Relaxed structures: I4/mcm Ni2B(101) on Pnma NiSi(011)

4 cells of Ni2B(101) on 2 of NiSi(011), with [1-3-1] along [11-1]; the film is strained by +2.5% and +1.6% in the plane and −1.7% along its normal. The learned potential PET-MAD placed the film on the substrate, for up to three pairs of terminations. DFT then relaxed up to 6 Å on each side of the interface, with the rest of the substrate held and the rest of the film rigid, and the same atoms of each slab alone.

The interface (28 B, 96 Ni and 40 Si atoms), relaxed in r2SCAN+rVV10:
164
Lattice="5.109 6.486 0 -5.109 6.486 0 0 0 38.4" pbc="T T F"
Si -3.428 4.678 7.246
Si 1.681 4.678 7.246
Si 0.875 1.439 7.255
Si 0.875 7.925 7.255
Ni -0.001 3.39 7.977
Ni -2.555 6.631 7.978
Ni 2.554 6.631 7.978
Ni -0.001 9.876 7.977
Ni 0.07 5.998 8.217
Ni -2.623 9.242 8.224
Ni 2.486 9.242 8.224
Ni 0.07 12.484 8.217
Si -0.932 1.446 8.9
Si -1.622 4.692 8.897
Si 3.487 4.692 8.897
Si -0.932 7.932 8.9
Si 0.937 2.918 9.962
Si -3.492 6.159 9.961
Si 1.617 6.159 9.961
Si 0.937 9.404 9.962
Ni -0.052 4.851 10.696
Ni -2.502 8.094 10.695
Ni 2.607 8.094 10.695
Ni -0.052 11.337 10.696
Ni 0.027 1.036 11.022
Ni -2.58 4.28 11.026
Ni 2.529 4.28 11.026
Ni 0.027 7.522 11.022
Si -0.921 2.966 11.807
Si -1.632 6.21 11.805
Si 3.477 6.21 11.805
Si -0.921 9.451 11.807
Si 0.914 4.574 12.748
Si -3.469 7.817 12.748
Si 1.64 7.817 12.748
Si 0.914 11.06 12.748
Ni -2.513 3.276 13.524
Ni -0.041 6.519 13.524
Ni 5.068 6.519 13.524
Ni -2.513 9.762 13.524
Ni 0.041 2.69 13.875
Ni -2.596 5.933 13.875
Ni 2.513 5.933 13.875
Ni 0.041 9.176 13.875
Si -0.914 4.635 14.651
Si -1.64 7.878 14.651
Si 3.469 7.878 14.651
Si -0.914 11.121 14.651
Si 1.671 2.984 15.623
Si 0.91 6.238 15.591
Si -4.2 6.273 15.619
Si 1.625 9.516 15.585
Ni -0.05 8.187 16.345
Ni -2.527 4.978 16.417
Ni 2.603 4.957 16.384
Ni -0.007 1.712 16.494
Ni 0.025 4.321 16.674
Ni -2.561 7.593 16.729
Ni 2.512 7.607 16.661
Ni 0.057 10.856 16.729
Si -1.728 3.086 17.425
Si -0.885 6.258 17.493
Si 4.239 6.278 17.505
Si -1.62 9.533 17.574
Si 1.593 4.521 18.364
Si 0.826 7.891 18.406
Si -4.027 7.795 18.596
Si -3.362 4.79 18.655
Ni 2.507 6.546 18.92
Ni -0.11 3.2 19.013
Ni 0.01 9.848 19.127
Ni -2.2 6.794 19.259
Ni 2.463 9.161 19.442
Ni 0.125 5.958 19.569
Ni -0.084 12.248 19.645
Ni -2.643 9.354 19.696
Si 4.095 7.743 19.916
Si 2.363 5.14 20.621
Si -0.439 8.227 20.555
Si -1.365 4.104 20.681
Ni -3.026 5.538 21.051
B -1.174 6.323 21.16
Ni 1.533 7.186 21.308
Ni 0.201 2.327 21.433
Ni -1.095 10.285 21.399
B 3.095 8.459 21.75
Ni 1.426 9.736 21.733
B 1.929 3.404 21.762
Ni 3.998 6.53 21.835
Ni -2.357 8.013 21.805
B 0.35 11.602 21.78
Ni 0.343 4.935 21.859
Ni -1.517 3.531 22.922
Ni -4.108 6.765 22.935
Ni -0.177 8.317 22.919
Ni 2.41 5.11 22.987
B -3.319 4.803 23.119
B -0.638 1.589 23.209
Ni -1.564 6.008 23.165
B 0.703 6.448 23.222
B -1.9 9.584 23.237
Ni 1.126 2.835 23.535
Ni 2.352 7.71 23.487
Ni -0.243 10.915 23.534
Ni 0.219 4.841 24.459
Ni 4.101 6.432 24.507
Ni -2.237 7.947 24.474
Ni 1.562 9.676 24.479
B 0.74 1.191 24.78
B -1.839 4.472 24.753
B 2.001 6.065 24.782
B -0.561 9.265 24.763
Ni -0.957 2.525 25.039
Ni -3.498 5.73 25.006
Ni 0.321 7.372 25.041
Ni 2.873 4.105 25.071
Ni 1.192 2.811 26.059
Ni -1.363 6.054 26.059
Ni 2.469 7.675 26.059
Ni -0.086 10.918 26.059
B -0.486 4.118 26.328
B 3.346 5.74 26.328
B -3.04 7.361 26.328
B 0.791 8.983 26.328
Ni -0.043 0.53 26.589
Ni -2.597 3.773 26.589
Ni 1.235 5.395 26.589
Ni -1.32 8.638 26.589
Ni -0.848 2.497 27.639
Ni 2.984 4.118 27.639
Ni -3.403 5.74 27.639
Ni 0.429 7.361 27.639
B 0.871 3.759 27.901
B -1.684 7.002 27.901
B 2.148 8.624 27.901
B -0.407 11.867 27.901
Ni -0.805 5.07 28.145
Ni 3.027 6.691 28.145
Ni -3.36 8.313 28.145
Ni 0.472 9.934 28.145
Ni 0.07 0.523 29.146
Ni -2.485 3.767 29.146
Ni 1.347 5.388 29.146
Ni -1.207 8.631 29.146
B 2.223 3.43 29.482
B -0.332 6.673 29.482
B 3.5 8.294 29.482
B 0.946 11.537 29.482
Ni 0.121 3.112 29.767
Ni -2.433 6.355 29.767
Ni 1.398 7.977 29.767
Ni -1.156 11.22 29.767
Ni -0.662 5.126 30.792
Ni 3.169 6.747 30.792
Ni -3.217 8.369 30.792
Ni 0.615 9.99 30.792
B -0.26 1.453 30.937
B -2.814 4.696 30.937
B 1.018 6.317 30.937
B -1.537 9.56 30.937
Ni -1.889 2.787 31.189
Ni 1.943 4.408 31.189
Ni -4.443 6.03 31.189
Ni -0.611 7.651 31.189

The strained slab of I4/mcm Ni2B(101) alone (28 B and 56 Ni atoms), relaxed in r2SCAN+rVV10:
84
Lattice="5.109 6.486 0 -5.109 6.486 0 0 0 23.04" pbc="T T F"
Ni 0.121 2.224 6.648
Ni -2.435 5.467 6.648
Ni 1.398 7.088 6.648
Ni -1.157 10.331 6.648
B 1.871 3.475 6.922
B -0.683 6.718 6.922
B 3.148 8.339 6.922
B 0.594 11.582 6.922
Ni 0.193 4.86 7.074
Ni 4.025 6.482 7.074
Ni -2.361 8.103 7.074
Ni 1.47 9.725 7.074
Ni -1.486 3.489 8.09
Ni 2.345 5.11 8.09
Ni -4.041 6.732 8.09
Ni -0.209 8.354 8.09
B -0.619 1.535 8.364
B -3.174 4.778 8.364
B 0.658 6.4 8.364
B -1.897 9.643 8.364
Ni 1.094 2.824 8.678
Ni -1.461 6.066 8.678
Ni 2.371 7.688 8.678
Ni -0.183 10.931 8.678
Ni 0.288 4.785 9.694
Ni 4.12 6.406 9.694
Ni -2.266 8.028 9.694
Ni 1.565 9.649 9.694
B 0.732 1.179 9.954
B -1.823 4.422 9.954
B 2.009 6.043 9.954
B -0.545 9.287 9.954
Ni -0.942 2.498 10.216
Ni 2.89 4.119 10.216
Ni -3.497 5.741 10.217
Ni 0.335 7.362 10.216
Ni 1.213 2.796 11.252
Ni -1.342 6.039 11.252
Ni 2.49 7.66 11.252
Ni -0.064 10.903 11.252
B -0.465 4.103 11.521
B 3.367 5.725 11.521
B -3.019 7.346 11.521
B 0.813 8.968 11.521
Ni -0.022 0.515 11.783
Ni -2.576 3.758 11.783
Ni 1.256 5.38 11.783
Ni -1.299 8.623 11.783
Ni -0.827 2.482 12.832
Ni 3.005 4.103 12.832
Ni -3.381 5.725 12.832
Ni 0.45 7.346 12.832
B 0.892 3.744 13.094
B -1.663 6.987 13.094
B 2.169 8.609 13.094
B -0.385 11.852 13.094
Ni -0.784 5.055 13.339
Ni 3.048 6.676 13.339
Ni -3.338 8.298 13.339
Ni 0.493 9.92 13.339
Ni 0.091 0.509 14.34
Ni -2.463 3.752 14.34
Ni 1.369 5.373 14.34
Ni -1.186 8.616 14.34
B 2.244 3.415 14.676
B -0.31 6.658 14.676
B 3.522 8.279 14.676
B 0.967 11.522 14.676
Ni 0.142 3.097 14.96
Ni -2.412 6.34 14.96
Ni 1.42 7.962 14.96
Ni -1.135 11.205 14.96
Ni -0.641 5.111 15.986
Ni 3.191 6.732 15.986
Ni -3.196 8.354 15.986
Ni 0.636 9.975 15.986
B -0.238 1.438 16.13
B -2.793 4.681 16.13
B 1.039 6.302 16.13
B -1.516 9.545 16.13
Ni -1.867 2.772 16.383
Ni 1.964 4.393 16.383
Ni -4.422 6.015 16.383
Ni -0.59 7.636 16.383
